Relaxed crystal structures

Y2Mo4O15 (P21/c), relaxed in r2SCAN+U:
{"group": "P2_1/c", "cell": {"a": 6.811, "b": 9.608, "c": 10.593, "beta": 105.33}, "sites": [["Y", "4e", 0.2893, 0.023, 0.7246], ["Mo", "4e", 0.1192, 0.0966, 0.1551], ["Mo", "4e", 0.4194, 0.7434, 0.9893], ["O", "2a", 0, 0, 0], ["O", "4e", 0.0526, 0.0293, 0.2914], ["O", "4e", 0.1106, 0.2223, 0.6459], ["O", "4e", 0.2549, 0.6351, 0.3843], ["O", "4e", 0.2815, 0.6528, 0.0822], ["O", "4e", 0.3769, 0.0572, 0.1808], ["O", "4e", 0.3799, 0.1681, 0.9006], ["O", "4e", 0.4796, 0.1265, 0.6041]]}

Y2Mo3O12 (Pba2), relaxed in r2SCAN+U:
{"group": "Pba2", "cell": {"a": 10.32, "b": 10.353, "c": 10.603}, "sites": [["Y", "4c", 0.0067, 0.1875, 0], ["Y", "4c", 0.1877, 0.5038, 0.4745], ["Mo", "4c", 0.0026, 0.7939, 0.38], ["Mo", "4c", 0.2049, 0.512, 0.0937], ["Mo", "4c", 0.2422, 0.7563, 0.7369], ["O", "4c", 0.0065, 0.3725, 0.4283], ["O", "4c", 0.0226, 0.195, 0.2166], ["O", "4c", 0.1186, 0.1165, 0.4568], ["O", "4c", 0.1138, 0.3856, 0.0278], ["O", "4c", 0.1221, 0.8291, 0.8307], ["O", "4c", 0.128, 0.9945, 0.0477], ["O", "4c", 0.1447, 0.1806, 0.8372], ["O", "4c", 0.1548, 0.6653, 0.0421], ["O", "4c", 0.1591, 0.8474, 0.4184], ["O", "4c", 0.1694, 0.6423, 0.6361], ["O", "4c", 0.1821, 0.3747, 0.6427], ["O", "4c", 0.1919, 0.5108, 0.2585]]}

Mo2O3 (R-3c), relaxed in r2SCANh:
{"group": "R-3c", "cell": {"a": 4.735, "c": 16.532}, "sites": [["Mo", "12c", 0, 0, 0.1625], ["O", "18e", 0.3307, 0, 0.25]]}

Y2Mo3O12 (C2/c), relaxed in r2SCAN+U:
{"group": "C2/c", "cell": {"a": 7.522, "b": 11.307, "c": 11.336, "beta": 109.17}, "sites": [["Y", "8f", 0.1667, 0.1229, 0.0912], ["Mo", "4e", 0, 0.8703, 0.25], ["Mo", "8f", 0.1477, 0.3895, 0.5574], ["O", "8f", 0.0525, 0.2826, 0.4445], ["O", "8f", 0.0553, 0.4622, 0.917], ["O", "8f", 0.1283, 0.2081, 0.8912], ["O", "8f", 0.1359, 0.0463, 0.4573], ["O", "8f", 0.1696, 0.0405, 0.72], ["O", "8f", 0.2328, 0.3158, 0.7029]]}
